Relaxed surfaces of NiV2O6 (Pbcn)

Miller indices refer to the conventional cell with roughly a = 13.2 Å, b = 5.4 Å, c = 4.8 Å. A slab's termination, or an adsorbate's site, needn't be the most stable one. Unless it was free, the lattice is the bulk crystal's, which may come from another functional.

A (010) slab with OH added as an adsorbate (HNi16O97V32, net moment 31 μB), relaxed in r2SCAN+U with the first 48 atoms held:
146
Lattice="9.5758 0 0 0 13.3807 0 0 0 24.4542" pbc="T T F"
O 1.752 1.886 5.298
O 6.538 1.888 5.295
O 0.638 11.492 5.295
O 5.424 11.493 5.297
O 4.299 3.391 6.099
O 9.087 3.391 6.098
O 2.736 5.584 6.099
O 7.523 5.584 6.096
O 4.442 7.795 6.098
O 9.229 7.795 6.094
O 2.878 9.988 6.098
O 7.666 9.988 6.098
Ni 1.194 6.69 6.518
Ni 5.983 6.689 6.518
V 0.927 2.389 6.553
V 5.715 2.389 6.552
V 1.462 10.991 6.551
V 6.25 10.991 6.552
V 8.296 4.586 7.149
V 8.457 8.792 7.148
V 3.509 4.586 7.151
V 3.667 8.793 7.15
Ni 3.589 -0.001 7.478
Ni 8.376 -0.001 7.48
O 0.375 1.019 7.46
O 5.165 1.018 7.458
O 1.979 3.436 7.533
O 6.768 3.434 7.531
O 0.409 9.944 7.532
O 5.198 9.944 7.532
O 2.012 12.362 7.457
O 6.801 12.36 7.459
O 0.226 5.417 7.624
O 5.017 5.416 7.625
O 2.161 7.963 7.623
O 6.951 7.963 7.623
O 2.666 5.42 8.79
O 7.453 5.418 8.79
O 4.51 7.961 8.79
O 9.297 7.961 8.789
O 2.833 1.147 8.905
O 7.62 1.146 8.907
O 4.373 3.381 8.937
O 9.162 3.381 8.937
O 2.803 10 8.936
O 7.591 10.001 8.938
O 4.344 12.233 8.906
O 9.132 12.233 8.908
Ni 5.981 -0.001 9.058
Ni 1.194 13.379 9.056
V 1.215 4.524 9.217
V 6.002 4.523 9.219
V 1.173 8.861 9.218
V 5.963 8.859 9.218
V 3.636 2.185 9.981
V 8.428 2.181 9.981
V 3.539 11.198 9.984
V 8.321 11.202 9.986
Ni 3.588 6.693 10.079
Ni 8.376 6.693 10.072
O 1.952 3.311 10.268
O 6.738 3.312 10.266
O 0.461 5.585 10.279
O 5.248 5.585 10.28
O 1.927 7.797 10.28
O 6.715 7.796 10.28
O 0.438 10.068 10.267
O 5.226 10.066 10.27
O 0.284 1.286 10.38
O 5.07 1.289 10.385
O 2.107 12.093 10.379
O 6.89 12.095 10.383
O 2.68 1.288 11.574
O 7.462 1.292 11.572
O 4.497 12.083 11.577
O 9.286 12.091 11.566
O 4.347 3.314 11.688
O 9.136 3.31 11.684
O 2.854 5.588 11.673
O 7.649 5.582 11.662
O 4.318 7.795 11.682
O 9.098 7.797 11.672
O 2.826 10.064 11.686
O 7.61 10.067 11.691
Ni 1.191 6.697 11.864
Ni 5.982 6.691 11.865
V 1.251 2.187 11.974
V 6.027 2.182 11.969
V 1.143 11.194 11.97
V 5.927 11.181 11.982
V 3.619 4.536 12.737
V 8.403 4.524 12.725
V 3.547 8.847 12.743
V 8.339 8.848 12.744
Ni 3.589 13.378 12.901
Ni 8.375 13.379 12.886
O 0.441 1.148 13.041
O 1.987 3.385 13.023
O 6.772 3.388 13.019
O 0.4 10.001 13.014
O 5.188 9.986 13.033
O 1.947 12.235 13.042
O 6.733 12.228 13.045
O 5.229 1.149 13.05
O 0.289 5.423 13.15
O 5.076 5.421 13.146
O 2.094 7.965 13.152
O 6.882 7.952 13.162
O 2.642 5.444 14.339
O 7.439 5.416 14.311
O 9.321 7.973 14.323
O 4.385 3.442 14.415
O 9.187 3.436 14.415
O 4.51 7.923 14.375
O 7.567 9.937 14.419
O 2.79 9.964 14.404
O 2.759 1.019 14.498
O 7.565 1.023 14.48
O 4.411 12.367 14.497
O 9.185 12.356 14.469
Ni 1.185 13.375 14.472
Ni 5.993 13.375 14.478
V 1.132 4.623 14.774
V 5.94 4.57 14.77
V 1.252 8.826 14.79
V 6.018 8.77 14.801
V 3.326 2.394 15.387
V 8.14 2.383 15.387
Ni 8.369 6.702 15.436
V 3.847 10.995 15.395
V 8.607 11 15.384
Ni 3.599 6.659 15.626
O 6.724 3.39 15.842
O 0.343 5.605 15.829
O 5.192 5.601 15.814
O 2.048 7.848 15.825
O 1.947 3.437 15.87
O 6.82 7.79 15.851
O 0.45 10.006 15.854
O 5.25 9.978 15.856
O 4.151 1.904 16.647
O 8.971 1.869 16.634
O 3.016 11.499 16.645
O 7.766 11.53 16.619
H 2.753 4.87 17.078
O 3.121 5.765 17.22

A (010) slab with OH added as an adsorbate (HNi16O97V32, net moment 33 μB), relaxed in r2SCAN+U with the first 48 atoms held:
146
Lattice="9.5758 0 0 0 13.3807 0 0 0 24.4542" pbc="T T F"
O 1.752 1.886 5.298
O 6.538 1.888 5.295
O 0.638 11.492 5.295
O 5.424 11.493 5.297
O 4.299 3.391 6.099
O 9.087 3.391 6.098
O 2.736 5.584 6.099
O 7.523 5.584 6.096
O 4.442 7.795 6.098
O 9.229 7.795 6.094
O 2.878 9.988 6.098
O 7.666 9.988 6.098
Ni 1.194 6.69 6.518
Ni 5.983 6.689 6.518
V 0.927 2.389 6.553
V 5.715 2.389 6.552
V 1.462 10.991 6.551
V 6.25 10.991 6.552
V 8.296 4.586 7.149
V 8.457 8.792 7.148
V 3.509 4.586 7.151
V 3.667 8.793 7.15
Ni 3.589 -0.001 7.478
Ni 8.376 -0.001 7.48
O 0.375 1.019 7.46
O 5.165 1.018 7.458
O 1.979 3.436 7.533
O 6.768 3.434 7.531
O 0.409 9.944 7.532
O 5.198 9.944 7.532
O 2.012 12.362 7.457
O 6.801 12.36 7.459
O 0.226 5.417 7.624
O 5.017 5.416 7.625
O 2.161 7.963 7.623
O 6.951 7.963 7.623
O 2.666 5.42 8.79
O 7.453 5.418 8.79
O 4.51 7.961 8.79
O 9.297 7.961 8.789
O 2.833 1.147 8.905
O 7.62 1.146 8.907
O 4.373 3.381 8.937
O 9.162 3.381 8.937
O 2.803 10 8.936
O 7.591 10.001 8.938
O 4.344 12.233 8.906
O 9.132 12.233 8.908
Ni 5.981 -0.001 9.056
Ni 1.195 13.378 9.056
V 1.214 4.525 9.218
V 6.002 4.523 9.219
V 1.173 8.861 9.219
V 5.963 8.859 9.218
V 3.636 2.184 9.981
V 8.429 2.18 9.981
V 3.539 11.197 9.984
V 8.32 11.202 9.986
Ni 3.589 6.694 10.08
Ni 8.376 6.694 10.072
O 1.952 3.311 10.269
O 6.737 3.311 10.264
O 0.462 5.587 10.279
O 5.248 5.586 10.282
O 1.928 7.798 10.281
O 6.713 7.796 10.281
O 0.439 10.068 10.266
O 5.225 10.067 10.271
O 0.285 1.287 10.379
O 5.07 1.288 10.383
O 2.107 12.093 10.38
O 6.89 12.095 10.381
O 2.682 1.288 11.575
O 7.463 1.288 11.567
O 4.496 12.085 11.578
O 9.287 12.092 11.564
O 4.35 3.313 11.688
O 9.136 3.311 11.683
O 2.858 5.587 11.672
O 7.646 5.582 11.658
O 4.315 7.795 11.689
O 9.098 7.798 11.671
O 2.826 10.064 11.691
O 7.609 10.069 11.688
Ni 1.193 6.699 11.867
Ni 5.98 6.692 11.869
V 1.253 2.188 11.971
V 6.028 2.179 11.967
V 1.145 11.196 11.971
V 5.925 11.182 11.981
V 3.626 4.536 12.736
V 8.392 4.521 12.721
V 8.338 8.85 12.742
V 3.546 8.847 12.751
Ni 3.589 0 12.906
Ni 8.375 13.379 12.88
O 0.441 1.149 13.038
O 1.988 3.384 13.023
O 6.779 3.382 13.009
O 0.401 10.004 13.013
O 5.187 9.99 13.034
O 1.947 12.238 13.044
O 6.733 12.229 13.043
O 5.23 1.148 13.051
O 0.283 5.424 13.148
O 5.079 5.42 13.156
O 2.094 7.966 13.164
O 6.883 7.954 13.164
O 2.631 5.441 14.322
O 7.446 5.41 14.311
O 9.317 7.982 14.322
O 4.383 3.447 14.422
O 9.194 3.432 14.414
O 4.516 7.929 14.384
O 7.563 9.945 14.415
O 2.788 9.965 14.414
Ni 1.185 0.001 14.473
O 2.759 1.025 14.509
O 7.567 1.021 14.474
O 4.409 12.37 14.501
O 9.186 12.36 14.461
Ni 5.995 13.373 14.478
V 1.122 4.624 14.754
V 5.942 4.569 14.787
V 1.24 8.842 14.798
V 6.018 8.773 14.805
V 3.323 2.403 15.397
V 8.147 2.374 15.385
Ni 8.37 6.704 15.429
V 3.848 10.997 15.402
V 8.593 11.016 15.379
Ni 3.55 6.65 15.62
O 6.737 3.377 15.847
O 0.358 5.612 15.827
O 5.221 5.584 15.839
O 1.954 3.459 15.883
O 6.827 7.795 15.854
O 2.009 7.864 15.85
O 0.435 10.023 15.855
O 5.252 9.983 15.862
O 8.987 1.852 16.625
O 7.742 11.559 16.603
O 4.146 1.924 16.663
O 3.021 11.501 16.655
H 2.601 4.825 17.026
O 2.992 5.714 17.232

A (010) slab with OH added as an adsorbate (HNi16O97V32, net moment 31 μB), relaxed in r2SCAN+U with the first 48 atoms held:
146
Lattice="9.5758 0 0 0 13.3807 0 0 0 24.4542" pbc="T T F"
O 1.752 1.886 5.298
O 6.538 1.888 5.295
O 0.638 11.492 5.295
O 5.424 11.493 5.297
O 4.299 3.391 6.099
O 9.087 3.391 6.098
O 2.736 5.584 6.099
O 7.523 5.584 6.096
O 4.442 7.795 6.098
O 9.229 7.795 6.094
O 2.878 9.988 6.098
O 7.666 9.988 6.098
Ni 1.194 6.69 6.518
Ni 5.983 6.689 6.518
V 0.927 2.389 6.553
V 5.715 2.389 6.552
V 1.462 10.991 6.551
V 6.25 10.991 6.552
V 8.296 4.586 7.149
V 8.457 8.792 7.148
V 3.509 4.586 7.151
V 3.667 8.793 7.15
Ni 3.589 -0.001 7.478
Ni 8.376 -0.001 7.48
O 0.375 1.019 7.46
O 5.165 1.018 7.458
O 1.979 3.436 7.533
O 6.768 3.434 7.531
O 0.409 9.944 7.532
O 5.198 9.944 7.532
O 2.012 12.362 7.457
O 6.801 12.36 7.459
O 0.226 5.417 7.624
O 5.017 5.416 7.625
O 2.161 7.963 7.623
O 6.951 7.963 7.623
O 2.666 5.42 8.79
O 7.453 5.418 8.79
O 4.51 7.961 8.79
O 9.297 7.961 8.789
O 2.833 1.147 8.905
O 7.62 1.146 8.907
O 4.373 3.381 8.937
O 9.162 3.381 8.937
O 2.803 10 8.936
O 7.591 10.001 8.938
O 4.344 12.233 8.906
O 9.132 12.233 8.908
Ni 1.195 -0.001 9.057
Ni 5.982 -0.001 9.058
V 1.215 4.522 9.217
V 6.002 4.522 9.218
V 1.172 8.86 9.217
V 5.962 8.859 9.217
V 3.637 2.184 9.983
V 8.428 2.182 9.982
V 3.539 11.197 9.983
V 8.323 11.199 9.984
Ni 3.589 6.692 10.075
Ni 8.376 6.691 10.073
O 1.95 3.311 10.266
O 6.738 3.311 10.267
O 0.46 5.584 10.278
O 5.248 5.585 10.278
O 1.928 7.797 10.276
O 6.717 7.797 10.278
O 0.438 10.069 10.268
O 5.228 10.067 10.269
O 0.282 1.285 10.382
O 5.07 1.288 10.384
O 2.107 12.093 10.381
O 6.892 12.093 10.385
O 2.678 1.288 11.574
O 7.461 1.295 11.577
O 4.501 12.082 11.578
O 9.287 12.09 11.573
O 4.343 3.314 11.687
O 9.136 3.308 11.683
O 2.853 5.588 11.664
O 7.649 5.582 11.664
O 4.323 7.794 11.672
O 9.099 7.798 11.669
O 2.831 10.065 11.68
O 7.613 10.068 11.691
Ni 1.19 6.695 11.859
Ni 5.986 6.69 11.86
V 1.248 2.187 11.975
V 6.027 2.187 11.971
V 1.144 11.196 11.969
V 5.931 11.182 11.982
V 3.61 4.538 12.734
V 8.414 4.528 12.728
V 3.554 8.848 12.732
V 8.342 8.848 12.743
Ni 8.377 0.001 12.896
Ni 3.591 13.379 12.899
O 0.443 1.149 13.049
O 5.228 1.15 13.049
O 1.984 3.388 13.016
O 6.761 3.394 13.024
O 0.409 9.996 13.02
O 5.192 9.98 13.031
O 1.95 12.233 13.041
O 6.737 12.227 13.047
O 0.288 5.427 13.148
O 5.073 5.424 13.136
O 2.1 7.964 13.136
O 6.885 7.952 13.161
O 2.647 5.45 14.331
O 7.426 5.428 14.305
O 9.331 7.965 14.316
O 4.376 3.45 14.411
O 9.165 3.454 14.411
O 4.509 7.909 14.369
O 7.576 9.933 14.423
O 2.799 9.959 14.39
Ni 5.992 0 14.473
O 2.775 1.011 14.499
O 7.564 1.027 14.487
O 4.418 12.36 14.491
O 9.191 12.357 14.484
Ni 1.195 13.376 14.475
V 5.927 4.588 14.749
V 1.145 4.625 14.794
V 1.265 8.814 14.766
V 6.022 8.765 14.799
V 3.314 2.403 15.386
V 8.121 2.404 15.385
Ni 8.376 6.699 15.437
V 3.851 10.99 15.387
V 8.627 10.987 15.389
Ni 3.611 6.679 15.633
O 1.896 3.39 15.832
O 6.698 3.414 15.831
O 0.339 5.606 15.833
O 5.158 5.632 15.791
O 2.087 7.824 15.785
O 6.824 7.789 15.85
O 0.474 9.986 15.842
O 5.252 9.97 15.852
O 8.939 1.907 16.646
O 3.013 11.496 16.631
O 7.802 11.497 16.641
O 4.127 1.935 16.663
O 3.082 5.951 17.187
H 3.703 5.251 17.438

A (010) slab with OH added as an adsorbate (HNi16O97V32, net moment 33 μB), relaxed in r2SCAN+U with the first 48 atoms held:
146
Lattice="9.5758 0 0 0 13.3807 0 0 0 24.4542" pbc="T T F"
O 1.752 1.886 5.298
O 6.538 1.888 5.295
O 0.638 11.492 5.295
O 5.424 11.493 5.297
O 4.299 3.391 6.099
O 9.087 3.391 6.098
O 2.736 5.584 6.099
O 7.523 5.584 6.096
O 4.442 7.795 6.098
O 9.229 7.795 6.094
O 2.878 9.988 6.098
O 7.666 9.988 6.098
Ni 1.194 6.69 6.518
Ni 5.983 6.689 6.518
V 0.927 2.389 6.553
V 5.715 2.389 6.552
V 1.462 10.991 6.551
V 6.25 10.991 6.552
V 8.296 4.586 7.149
V 8.457 8.792 7.148
V 3.509 4.586 7.151
V 3.667 8.793 7.15
Ni 3.589 -0.001 7.478
Ni 8.376 -0.001 7.48
O 0.375 1.019 7.46
O 5.165 1.018 7.458
O 1.979 3.436 7.533
O 6.768 3.434 7.531
O 0.409 9.944 7.532
O 5.198 9.944 7.532
O 2.012 12.362 7.457
O 6.801 12.36 7.459
O 0.226 5.417 7.624
O 5.017 5.416 7.625
O 2.161 7.963 7.623
O 6.951 7.963 7.623
O 2.666 5.42 8.79
O 7.453 5.418 8.79
O 4.51 7.961 8.79
O 9.297 7.961 8.789
O 2.833 1.147 8.905
O 7.62 1.146 8.907
O 4.373 3.381 8.937
O 9.162 3.381 8.937
O 2.803 10 8.936
O 7.591 10.001 8.938
O 4.344 12.233 8.906
O 9.132 12.233 8.908
Ni 5.982 0.001 9.056
Ni 1.195 13.378 9.055
V 1.215 4.524 9.218
V 6.002 4.522 9.22
V 1.173 8.86 9.219
V 5.962 8.857 9.218
V 3.636 2.182 9.981
V 8.434 2.178 9.982
V 3.541 11.198 9.982
V 8.316 11.203 9.984
Ni 3.589 6.692 10.085
Ni 8.376 6.691 10.071
O 1.954 3.314 10.269
O 6.739 3.311 10.265
O 0.464 5.587 10.281
O 5.248 5.585 10.282
O 1.928 7.797 10.281
O 6.712 7.795 10.282
O 0.438 10.069 10.267
O 5.223 10.065 10.272
O 0.288 1.285 10.379
O 5.07 1.288 10.381
O 2.107 12.092 10.38
O 6.886 12.095 10.38
O 2.683 1.295 11.573
O 7.469 1.286 11.564
O 4.494 12.079 11.576
O 9.281 12.096 11.563
O 4.352 3.314 11.687
O 9.149 3.309 11.683
O 2.86 5.585 11.688
O 7.655 5.584 11.662
O 4.315 7.796 11.7
O 9.092 7.797 11.669
O 2.823 10.061 11.685
O 7.599 10.068 11.688
Ni 1.193 6.696 11.869
Ni 5.98 6.687 11.871
V 1.252 2.197 11.979
V 6.037 2.18 11.965
V 1.135 11.2 11.963
V 5.924 11.175 11.985
V 3.629 4.524 12.741
V 8.42 4.535 12.728
V 8.327 8.841 12.74
V 3.537 8.859 12.745
Ni 3.59 0 12.896
Ni 8.376 0.001 12.879
O 5.233 1.145 13.043
O 0.446 1.152 13.043
O 1.998 3.387 13.031
O 6.784 3.379 13.007
O 0.392 10.004 13.007
O 5.177 9.987 13.042
O 1.946 12.237 13.036
O 6.732 12.227 13.041
O 0.3 5.423 13.162
O 5.083 5.411 13.152
O 2.089 7.97 13.154
O 6.87 7.954 13.171
O 7.464 5.404 14.302
O 9.29 7.987 14.307
O 4.39 3.43 14.422
O 9.198 3.431 14.415
O 2.653 5.442 14.379
O 4.512 7.921 14.42
O 2.784 9.967 14.41
O 7.548 9.951 14.417
O 2.771 1.018 14.504
O 7.566 1.019 14.466
O 4.411 12.363 14.494
O 9.188 12.363 14.456
Ni 1.193 13.379 14.472
Ni 5.993 13.374 14.474
V 5.963 4.548 14.765
V 1.123 4.595 14.82
V 6.031 8.784 14.83
V 1.213 8.856 14.772
V 3.327 2.394 15.4
V 8.156 2.363 15.383
Ni 8.373 6.698 15.433
V 3.843 10.998 15.398
V 8.584 11.027 15.377
Ni 3.552 6.662 15.566
O 6.749 3.366 15.847
O 5.251 5.578 15.799
O 1.959 7.85 15.795
O 1.918 3.406 15.865
O 0.331 5.589 15.857
O 6.84 7.806 15.873
O 0.416 10.031 15.853
O 5.251 9.985 15.872
O 8.995 1.828 16.617
O 3.007 11.515 16.639
O 7.732 11.581 16.597
O 4.149 1.904 16.662
O 3.31 6.295 17.313
H 3.963 5.644 17.618

A (010) slab with O added as an adsorbate (Ni16O97V32, net moment 32 μB), relaxed in r2SCAN+U with the first 48 atoms held:
145
Lattice="9.5758 0 0 0 13.3807 0 0 0 24.4542" pbc="T T F"
O 1.752 1.886 5.298
O 6.538 1.888 5.295
O 0.638 11.492 5.295
O 5.424 11.493 5.297
O 4.299 3.391 6.099
O 9.087 3.391 6.098
O 2.736 5.584 6.099
O 7.523 5.584 6.096
O 4.442 7.795 6.098
O 9.229 7.795 6.094
O 2.878 9.988 6.098
O 7.666 9.988 6.098
Ni 1.194 6.69 6.518
Ni 5.983 6.689 6.518
V 0.927 2.389 6.553
V 5.715 2.389 6.552
V 1.462 10.991 6.551
V 6.25 10.991 6.552
V 8.296 4.586 7.149
V 8.457 8.792 7.148
V 3.509 4.586 7.151
V 3.667 8.793 7.15
Ni 3.589 -0.001 7.478
Ni 8.376 -0.001 7.48
O 0.375 1.019 7.46
O 5.165 1.018 7.458
O 1.979 3.436 7.533
O 6.768 3.434 7.531
O 0.409 9.944 7.532
O 5.198 9.944 7.532
O 2.012 12.362 7.457
O 6.801 12.36 7.459
O 0.226 5.417 7.624
O 5.017 5.416 7.625
O 2.161 7.963 7.623
O 6.951 7.963 7.623
O 2.666 5.42 8.79
O 7.453 5.418 8.79
O 4.51 7.961 8.79
O 9.297 7.961 8.789
O 2.833 1.147 8.905
O 7.62 1.146 8.907
O 4.373 3.381 8.937
O 9.162 3.381 8.937
O 2.803 10 8.936
O 7.591 10.001 8.938
O 4.344 12.233 8.906
O 9.132 12.233 8.908
Ni 1.194 13.376 9.058
Ni 5.982 13.377 9.056
V 1.216 4.528 9.217
V 6 4.526 9.218
V 1.17 8.862 9.224
V 5.964 8.862 9.219
V 3.633 2.183 9.978
V 8.424 2.188 9.977
V 3.534 11.198 9.984
V 8.328 11.201 9.989
Ni 3.588 6.697 10.076
Ni 8.375 6.696 10.076
O 1.956 3.314 10.262
O 6.74 3.308 10.265
O 0.461 5.585 10.282
O 5.248 5.583 10.285
O 1.928 7.797 10.287
O 6.711 7.798 10.284
O 0.436 10.061 10.259
O 5.223 10.072 10.27
O 0.287 1.292 10.386
O 5.069 1.291 10.382
O 2.106 12.096 10.39
O 6.892 12.093 10.38
O 2.68 1.292 11.576
O 7.468 1.279 11.57
O 4.491 12.097 11.582
O 9.29 12.084 11.555
O 4.341 3.315 11.695
O 9.13 3.316 11.671
O 2.862 5.583 11.67
O 7.632 5.587 11.67
O 4.316 7.799 11.674
O 9.106 7.795 11.667
O 2.824 10.081 11.699
O 7.62 10.066 11.689
Ni 1.194 6.698 11.875
Ni 5.977 6.695 11.88
V 1.24 2.172 11.964
V 6.036 2.17 11.964
V 1.164 11.214 12.005
V 5.919 11.196 11.97
V 3.582 4.503 12.731
V 8.399 4.522 12.717
V 3.557 8.854 12.743
V 8.36 8.861 12.732
Ni 3.567 0 12.924
Ni 8.395 13.354 12.858
O 5.236 1.14 13.045
O 0.442 1.158 13.042
O 1.982 3.396 13.022
O 6.775 3.37 13.014
O 0.408 9.994 13.026
O 5.193 10.002 13.018
O 6.736 12.236 13.037
O 1.91 12.257 13.082
O 0.267 5.42 13.152
O 5.064 5.41 13.184
O 2.111 7.965 13.166
O 6.904 7.955 13.166
O 2.624 5.444 14.324
O 7.402 5.409 14.343
O 4.55 7.96 14.328
O 9.34 7.969 14.332
O 4.376 3.425 14.436
O 9.145 3.429 14.392
O 7.576 9.938 14.418
O 2.797 9.951 14.428
O 9.167 12.322 14.417
O 2.79 1.038 14.468
O 7.588 1.015 14.481
O 4.409 12.366 14.513
Ni 5.991 13.368 14.47
Ni 1.108 0.11 14.638
V 1.136 4.593 14.797
V 5.879 4.612 14.762
V 1.255 8.824 14.821
V 6.063 8.786 14.802
V 8.106 2.386 15.349
V 3.318 2.373 15.416
Ni 3.577 6.707 15.445
Ni 8.378 6.697 15.432
V 3.857 10.988 15.413
V 8.611 11.017 15.379
O 6.751 3.336 15.839
O 0.332 5.581 15.842
O 1.928 3.445 15.861
O 5.135 5.576 15.857
O 2.039 7.816 15.863
O 6.833 7.787 15.86
O 0.457 10.004 15.866
O 5.271 9.976 15.855
O 0.625 0.953 16.346
O 9.156 1.797 16.598
O 4.168 1.855 16.65
O 7.75 11.594 16.583
O 3.054 11.468 16.687

A (010) slab with O added as an adsorbate (Ni16O97V32, net moment 30 μB), relaxed in r2SCAN+U with the first 48 atoms held:
145
Lattice="9.5758 0 0 0 13.3807 0 0 0 24.4542" pbc="T T F"
O 1.752 1.886 5.298
O 6.538 1.888 5.295
O 0.638 11.492 5.295
O 5.424 11.493 5.297
O 4.299 3.391 6.099
O 9.087 3.391 6.098
O 2.736 5.584 6.099
O 7.523 5.584 6.096
O 4.442 7.795 6.098
O 9.229 7.795 6.094
O 2.878 9.988 6.098
O 7.666 9.988 6.098
Ni 1.194 6.69 6.518
Ni 5.983 6.689 6.518
V 0.927 2.389 6.553
V 5.715 2.389 6.552
V 1.462 10.991 6.551
V 6.25 10.991 6.552
V 8.296 4.586 7.149
V 8.457 8.792 7.148
V 3.509 4.586 7.151
V 3.667 8.793 7.15
Ni 3.589 -0.001 7.478
Ni 8.376 -0.001 7.48
O 0.375 1.019 7.46
O 5.165 1.018 7.458
O 1.979 3.436 7.533
O 6.768 3.434 7.531
O 0.409 9.944 7.532
O 5.198 9.944 7.532
O 2.012 12.362 7.457
O 6.801 12.36 7.459
O 0.226 5.417 7.624
O 5.017 5.416 7.625
O 2.161 7.963 7.623
O 6.951 7.963 7.623
O 2.666 5.42 8.79
O 7.453 5.418 8.79
O 4.51 7.961 8.79
O 9.297 7.961 8.789
O 2.833 1.147 8.905
O 7.62 1.146 8.907
O 4.373 3.381 8.937
O 9.162 3.381 8.937
O 2.803 10 8.936
O 7.591 10.001 8.938
O 4.344 12.233 8.906
O 9.132 12.233 8.908
Ni 1.194 0 9.057
Ni 5.982 13.379 9.058
V 1.217 4.52 9.217
V 6.002 4.523 9.217
V 1.173 8.86 9.217
V 5.96 8.862 9.218
V 3.64 2.181 9.982
V 8.423 2.185 9.982
V 3.535 11.199 9.984
V 8.326 11.197 9.986
Ni 3.588 6.691 10.076
Ni 8.375 6.69 10.076
O 1.953 3.311 10.266
O 6.738 3.312 10.268
O 0.462 5.582 10.278
O 5.247 5.583 10.279
O 1.928 7.797 10.277
O 6.715 7.797 10.277
O 0.439 10.069 10.267
O 5.225 10.069 10.266
O 0.282 1.289 10.383
O 5.071 1.288 10.384
O 2.106 12.097 10.38
O 6.894 12.094 10.383
O 2.676 1.29 11.574
O 7.464 1.297 11.578
O 4.503 12.088 11.574
O 9.288 12.091 11.573
O 4.349 3.312 11.689
O 9.133 3.315 11.68
O 2.862 5.582 11.669
O 7.639 5.585 11.669
O 4.315 7.798 11.663
O 9.109 7.794 11.662
O 2.827 10.074 11.683
O 7.62 10.07 11.688
Ni 1.197 6.688 11.862
Ni 5.977 6.693 11.86
V 1.242 2.182 11.97
V 6.034 2.194 11.98
V 1.142 11.191 11.976
V 5.937 11.194 11.974
V 3.619 4.53 12.74
V 8.405 4.531 12.73
V 3.551 8.849 12.733
V 8.351 8.841 12.736
Ni 8.374 0 12.898
Ni 3.589 13.378 12.897
O 0.439 1.147 13.045
O 5.229 1.153 13.049
O 1.976 3.386 13.021
O 6.772 3.398 13.028
O 0.406 9.993 13.017
O 5.202 9.992 13.021
O 1.949 12.23 13.048
O 0.284 5.419 13.14
O 6.891 7.958 13.137
O 6.736 12.232 13.051
O 5.074 5.428 13.158
O 2.101 7.955 13.15
O 2.626 5.42 14.317
O 9.318 7.938 14.323
O 4.537 7.957 14.303
O 4.381 3.449 14.419
O 9.163 3.427 14.392
O 7.448 5.47 14.356
O 2.798 9.931 14.411
O 7.581 9.932 14.415
O 2.771 1.022 14.488
O 7.55 1.021 14.495
O 4.404 12.354 14.49
O 9.19 12.361 14.487
Ni 1.195 13.378 14.476
Ni 5.976 13.378 14.478
V 1.121 4.574 14.766
V 5.932 4.618 14.796
V 1.241 8.774 14.799
V 6.042 8.792 14.766
V 3.33 2.396 15.388
V 8.11 2.395 15.388
Ni 3.582 6.693 15.437
V 3.844 10.979 15.389
V 8.638 10.985 15.389
Ni 8.358 6.688 15.598
O 1.905 3.397 15.837
O 6.706 3.414 15.847
O 0.3 5.569 15.801
O 5.133 5.593 15.846
O 6.806 7.744 15.798
O 2.038 7.785 15.842
O 0.492 10.003 15.831
O 5.261 9.966 15.84
O 4.153 1.894 16.644
O 8.944 1.895 16.637
O 3.021 11.479 16.644
O 7.817 11.49 16.645
O 8.896 7.46 17.092
